Relaxed surfaces of SrV3O9 (C2221)

Miller indices refer to the conventional cell with roughly a = 9.3 Å, b = 12.6 Å, c = 8.1 Å. A slab's termination, or an adsorbate's site, needn't be the most stable one. Unless it was free, the lattice is the bulk crystal's, which may come from another functional.

A (010) slab (36 O, 4 Sr and 12 V atoms, net moment 4 μB), relaxed in RPBE with the first 34 atoms held:
52
Lattice="8.3154 0 0 0 9.3708 0 0 0 29.753" pbc="T T F"
O 1.345 3.354 11.523
O 2.813 6.016 11.523
V 0 2.375 11.659
Sr 4.158 3.611 11.659
Sr 0 5.759 11.659
V 4.158 6.996 11.659
O 6.971 3.354 11.794
O 5.502 6.016 11.794
O 0.284 1.299 13.075
O 3.873 8.072 13.075
O 3.956 1.538 13.348
O 0.202 7.833 13.348
O 6.237 0 13.957
V 4.463 0.089 14.028
V 8.01 9.282 14.028
O 4.34 4.628 14.136
O 8.133 4.743 14.136
O 0.182 0.057 15.617
O 3.975 9.313 15.617
V 0.305 4.597 15.725
V 3.852 4.774 15.725
O 2.079 4.685 15.796
O 8.114 3.148 16.405
O 4.36 6.223 16.405
O 4.442 3.387 16.678
O 8.031 5.984 16.678
O 2.813 1.331 17.959
O 1.345 8.04 17.959
Sr 0 1.074 18.094
V 4.158 2.31 18.094
V 0 7.061 18.094
Sr 4.158 8.297 18.094
O 5.502 1.331 18.23
O 6.971 8.04 18.23
O 4.633 0.222 7.847
O 7.841 9.148 7.847
O 2.079 0 8.965
V 3.839 0.162 9.281
V 0.319 9.209 9.281
O 4.176 1.619 10.075
O 8.297 7.752 10.075
O 8.125 1.287 10.239
O 4.348 8.084 10.239
O 3.967 3.398 19.514
O 0.191 5.972 19.514
O 0.019 3.066 19.678
O 4.139 6.305 19.678
V 7.996 4.523 20.472
V 4.477 4.848 20.472
O 6.237 4.685 20.788
O 0.475 4.463 21.906
O 3.683 4.908 21.906

A (010) slab with N added as an adsorbate (1 N, 36 O, 4 Sr and 12 V atoms, net moment 4 μB), relaxed in RPBE with the first 43 atoms held:
53
Lattice="8.3154 0 0 0 9.3708 0 0 0 29.753" pbc="T T F"
O 4.633 0.222 6.597
O 7.841 9.148 6.597
O 2.079 0 7.715
V 3.839 0.162 8.031
V 0.319 9.209 8.031
O 4.176 1.619 8.825
O 8.297 7.752 8.825
O 8.125 1.287 8.989
O 4.348 8.084 8.989
O 1.345 3.354 10.273
O 2.813 6.016 10.273
V 0 2.375 10.409
Sr 4.158 3.611 10.409
Sr 0 5.759 10.409
V 4.158 6.996 10.409
O 6.971 3.354 10.544
O 5.502 6.016 10.544
O 0.284 1.299 11.825
O 3.873 8.072 11.825
O 3.956 1.538 12.098
O 0.202 7.833 12.098
O 6.237 0 12.707
V 4.463 0.089 12.778
V 8.01 9.282 12.778
O 4.34 4.628 12.886
O 8.133 4.743 12.886
O 0.182 0.057 14.367
O 3.975 9.313 14.367
V 0.305 4.597 14.475
O 2.079 4.685 14.546
V 3.852 4.774 14.475
O 8.114 3.148 15.155
O 4.36 6.223 15.155
O 4.442 3.387 15.428
O 8.031 5.984 15.428
O 2.813 1.331 16.709
O 1.345 8.04 16.709
Sr 0 1.074 16.844
V 4.158 2.31 16.844
V 0 7.061 16.844
Sr 4.158 8.297 16.844
O 5.502 1.331 16.98
O 6.971 8.04 16.98
O 4.006 3.415 18.257
O 0.114 6.018 18.378
O 4.073 6.354 18.426
V 4.319 4.917 19.242
N 0.406 2.561 19.377
O 6.165 4.877 19.729
V 7.819 5.313 19.858
O 0.44 3.464 20.175
O 3.366 4.877 20.545
O 8.048 6.284 21.101

A (010) slab with N added as an adsorbate (1 N, 36 O, 4 Sr and 12 V atoms, net moment 2.9 μB), relaxed in RPBE with the first 43 atoms held:
53
Lattice="8.3154 0 0 0 9.3708 0 0 0 29.753" pbc="T T F"
O 4.633 0.222 6.597
O 7.841 9.148 6.597
O 2.079 0 7.715
V 3.839 0.162 8.031
V 0.319 9.209 8.031
O 4.176 1.619 8.825
O 8.297 7.752 8.825
O 8.125 1.287 8.989
O 4.348 8.084 8.989
O 1.345 3.354 10.273
O 2.813 6.016 10.273
V 0 2.375 10.409
Sr 4.158 3.611 10.409
Sr 0 5.759 10.409
V 4.158 6.996 10.409
O 6.971 3.354 10.544
O 5.502 6.016 10.544
O 0.284 1.299 11.825
O 3.873 8.072 11.825
O 3.956 1.538 12.098
O 0.202 7.833 12.098
O 6.237 0 12.707
V 4.463 0.089 12.778
V 8.01 9.282 12.778
O 4.34 4.628 12.886
O 8.133 4.743 12.886
O 0.182 0.057 14.367
O 3.975 9.313 14.367
V 0.305 4.597 14.475
O 2.079 4.685 14.546
V 3.852 4.774 14.475
O 8.114 3.148 15.155
O 4.36 6.223 15.155
O 4.442 3.387 15.428
O 8.031 5.984 15.428
O 2.813 1.331 16.709
O 1.345 8.04 16.709
Sr 0 1.074 16.844
V 4.158 2.31 16.844
V 0 7.061 16.844
Sr 4.158 8.297 16.844
O 5.502 1.331 16.98
O 6.971 8.04 16.98
O 0.419 5.861 18.34
O 3.816 3.464 18.38
O 5.359 5.122 18.425
O 7.684 3.138 18.471
N 4.093 4.763 18.524
V 7.246 4.654 18.935
O 3.006 7.3 18.976
V 2.315 5.817 19.08
O 7.267 4.685 20.53
O 2.171 5.445 20.623

A (010) slab with N added as an adsorbate (1 N, 36 O, 4 Sr and 12 V atoms, net moment 1 μB), relaxed in RPBE with the first 43 atoms held:
53
Lattice="8.3154 0 0 0 9.3708 0 0 0 29.753" pbc="T T F"
O 4.633 0.222 6.597
O 7.841 9.148 6.597
O 2.079 0 7.715
V 3.839 0.162 8.031
V 0.319 9.209 8.031
O 4.176 1.619 8.825
O 8.297 7.752 8.825
O 8.125 1.287 8.989
O 4.348 8.084 8.989
O 1.345 3.354 10.273
O 2.813 6.016 10.273
V 0 2.375 10.409
Sr 4.158 3.611 10.409
Sr 0 5.759 10.409
V 4.158 6.996 10.409
O 6.971 3.354 10.544
O 5.502 6.016 10.544
O 0.284 1.299 11.825
O 3.873 8.072 11.825
O 3.956 1.538 12.098
O 0.202 7.833 12.098
O 6.237 0 12.707
V 4.463 0.089 12.778
V 8.01 9.282 12.778
O 4.34 4.628 12.886
O 8.133 4.743 12.886
O 0.182 0.057 14.367
O 3.975 9.313 14.367
V 0.305 4.597 14.475
O 2.079 4.685 14.546
V 3.852 4.774 14.475
O 8.114 3.148 15.155
O 4.36 6.223 15.155
O 4.442 3.387 15.428
O 8.031 5.984 15.428
O 2.813 1.331 16.709
O 1.345 8.04 16.709
Sr 0 1.074 16.844
V 4.158 2.31 16.844
V 0 7.061 16.844
Sr 4.158 8.297 16.844
O 5.502 1.331 16.98
O 6.971 8.04 16.98
O 4.144 3.441 18.359
O 0.014 5.929 18.359
O 8.157 3.07 18.676
O 4.315 6.301 18.675
V 7.933 4.549 19.337
V 4.539 4.822 19.337
O 6.236 4.686 19.931
N 2.078 4.685 20.185
O 1 4.645 20.878
O 3.156 4.728 20.879

A (010) slab with H added as an adsorbate (1 H, 36 O, 4 Sr and 12 V atoms, net moment 3 μB), relaxed in RPBE with the first 43 atoms held:
53
Lattice="8.3154 0 0 0 9.3708 0 0 0 29.753" pbc="T T F"
O 4.633 0.222 6.597
O 7.841 9.148 6.597
O 2.079 0 7.715
V 3.839 0.162 8.031
V 0.319 9.209 8.031
O 4.176 1.619 8.825
O 8.297 7.752 8.825
O 8.125 1.287 8.989
O 4.348 8.084 8.989
O 1.345 3.354 10.273
O 2.813 6.016 10.273
V 0 2.375 10.409
Sr 4.158 3.611 10.409
Sr 0 5.759 10.409
V 4.158 6.996 10.409
O 6.971 3.354 10.544
O 5.502 6.016 10.544
O 0.284 1.299 11.825
O 3.873 8.072 11.825
O 3.956 1.538 12.098
O 0.202 7.833 12.098
O 6.237 0 12.707
V 4.463 0.089 12.778
V 8.01 9.282 12.778
O 4.34 4.628 12.886
O 8.133 4.743 12.886
O 0.182 0.057 14.367
O 3.975 9.313 14.367
V 0.305 4.597 14.475
O 2.079 4.685 14.546
V 3.852 4.774 14.475
O 8.114 3.148 15.155
O 4.36 6.223 15.155
O 4.442 3.387 15.428
O 8.031 5.984 15.428
O 2.813 1.331 16.709
O 1.345 8.04 16.709
Sr 0 1.074 16.844
V 4.158 2.31 16.844
V 0 7.061 16.844
Sr 4.158 8.297 16.844
O 5.502 1.331 16.98
O 6.971 8.04 16.98
O 4.03 3.431 18.266
O 0.133 5.955 18.251
O 8.248 3.077 18.442
O 4.187 6.214 18.5
V 7.989 4.52 19.258
V 4.492 4.807 19.301
O 6.196 4.683 19.702
O 0.625 4.542 20.589
O 3.525 4.681 20.775
H 2.542 4.785 20.792

A (010) slab with O added as an adsorbate (37 O, 4 Sr and 12 V atoms, net moment 4 μB), relaxed in RPBE with the first 43 atoms held:
53
Lattice="8.3154 0 0 0 9.3708 0 0 0 29.753" pbc="T T F"
O 4.633 0.222 6.597
O 7.841 9.148 6.597
O 2.079 0 7.715
V 3.839 0.162 8.031
V 0.319 9.209 8.031
O 4.176 1.619 8.825
O 8.297 7.752 8.825
O 8.125 1.287 8.989
O 4.348 8.084 8.989
O 1.345 3.354 10.273
O 2.813 6.016 10.273
V 0 2.375 10.409
Sr 4.158 3.611 10.409
Sr 0 5.759 10.409
V 4.158 6.996 10.409
O 6.971 3.354 10.544
O 5.502 6.016 10.544
O 0.284 1.299 11.825
O 3.873 8.072 11.825
O 3.956 1.538 12.098
O 0.202 7.833 12.098
O 6.237 0 12.707
V 4.463 0.089 12.778
V 8.01 9.282 12.778
O 4.34 4.628 12.886
O 8.133 4.743 12.886
O 0.182 0.057 14.367
O 3.975 9.313 14.367
V 0.305 4.597 14.475
O 2.079 4.685 14.546
V 3.852 4.774 14.475
O 8.114 3.148 15.155
O 4.36 6.223 15.155
O 4.442 3.387 15.428
O 8.031 5.984 15.428
O 2.813 1.331 16.709
O 1.345 8.04 16.709
Sr 0 1.074 16.844
V 4.158 2.31 16.844
V 0 7.061 16.844
Sr 4.158 8.297 16.844
O 5.502 1.331 16.98
O 6.971 8.04 16.98
O 3.938 3.409 18.245
O 4.366 6.288 18.428
O 0.61 5.022 18.483
O 0.052 6.246 18.629
O 8.166 2.341 18.953
V 4.518 4.807 19.247
V 7.914 3.794 19.739
O 6.241 4.421 19.677
O 3.6 4.923 20.588
O 0.223 3.756 21.221

A (010) slab with O added as an adsorbate (37 O, 4 Sr and 12 V atoms, net moment 4 μB), relaxed in RPBE with the first 43 atoms held:
53
Lattice="8.3154 0 0 0 9.3708 0 0 0 29.753" pbc="T T F"
O 4.633 0.222 6.597
O 7.841 9.148 6.597
O 2.079 0 7.715
V 3.839 0.162 8.031
V 0.319 9.209 8.031
O 4.176 1.619 8.825
O 8.297 7.752 8.825
O 8.125 1.287 8.989
O 4.348 8.084 8.989
O 1.345 3.354 10.273
O 2.813 6.016 10.273
V 0 2.375 10.409
Sr 4.158 3.611 10.409
Sr 0 5.759 10.409
V 4.158 6.996 10.409
O 6.971 3.354 10.544
O 5.502 6.016 10.544
O 0.284 1.299 11.825
O 3.873 8.072 11.825
O 3.956 1.538 12.098
O 0.202 7.833 12.098
O 6.237 0 12.707
V 4.463 0.089 12.778
V 8.01 9.282 12.778
O 4.34 4.628 12.886
O 8.133 4.743 12.886
O 0.182 0.057 14.367
O 3.975 9.313 14.367
V 0.305 4.597 14.475
O 2.079 4.685 14.546
V 3.852 4.774 14.475
O 8.114 3.148 15.155
O 4.36 6.223 15.155
O 4.442 3.387 15.428
O 8.031 5.984 15.428
O 2.813 1.331 16.709
O 1.345 8.04 16.709
Sr 0 1.074 16.844
V 4.158 2.31 16.844
V 0 7.061 16.844
Sr 4.158 8.297 16.844
O 5.502 1.331 16.98
O 6.971 8.04 16.98
O 3.953 3.41 18.275
O 0.214 5.969 18.253
O 0.069 3.039 18.421
O 4.051 6.225 18.547
V 8.007 4.495 19.179
O 6.176 4.64 19.339
V 4.455 4.817 19.27
O 0.346 4.506 20.661
O 3.242 4.354 20.779
O 4.228 5.132 21.217

A (010) slab with CO added as an adsorbate (1 C, 37 O, 4 Sr and 12 V atoms, net moment 2 μB), relaxed in RPBE with the first 43 atoms held:
54
Lattice="8.3154 0 0 0 9.3708 0 0 0 29.753" pbc="T T F"
O 4.633 0.222 6.597
O 7.841 9.148 6.597
O 2.079 0 7.715
V 3.839 0.162 8.031
V 0.319 9.209 8.031
O 4.176 1.619 8.825
O 8.297 7.752 8.825
O 8.125 1.287 8.989
O 4.348 8.084 8.989
O 1.345 3.354 10.273
O 2.813 6.016 10.273
V 0 2.375 10.409
Sr 4.158 3.611 10.409
Sr 0 5.759 10.409
V 4.158 6.996 10.409
O 6.971 3.354 10.544
O 5.502 6.016 10.544
O 0.284 1.299 11.825
O 3.873 8.072 11.825
O 3.956 1.538 12.098
O 0.202 7.833 12.098
O 6.237 0 12.707
V 4.463 0.089 12.778
V 8.01 9.282 12.778
O 4.34 4.628 12.886
O 8.133 4.743 12.886
O 0.182 0.057 14.367
O 3.975 9.313 14.367
V 0.305 4.597 14.475
O 2.079 4.685 14.546
V 3.852 4.774 14.475
O 8.114 3.148 15.155
O 4.36 6.223 15.155
O 4.442 3.387 15.428
O 8.031 5.984 15.428
O 2.813 1.331 16.709
O 1.345 8.04 16.709
Sr 0 1.074 16.844
V 4.158 2.31 16.844
V 0 7.061 16.844
Sr 4.158 8.297 16.844
O 5.502 1.331 16.98
O 6.971 8.04 16.98
O 4.139 3.479 18.354
O 0.02 5.94 18.373
O 8.191 3.213 18.547
O 4.325 6.201 18.614
V 7.982 4.587 19.382
V 4.515 4.784 19.395
O 6.249 4.673 19.93
O 0.966 4.612 20.676
O 3.217 4.693 20.702
C 2.121 3.897 20.842
O 2.156 2.722 21.129
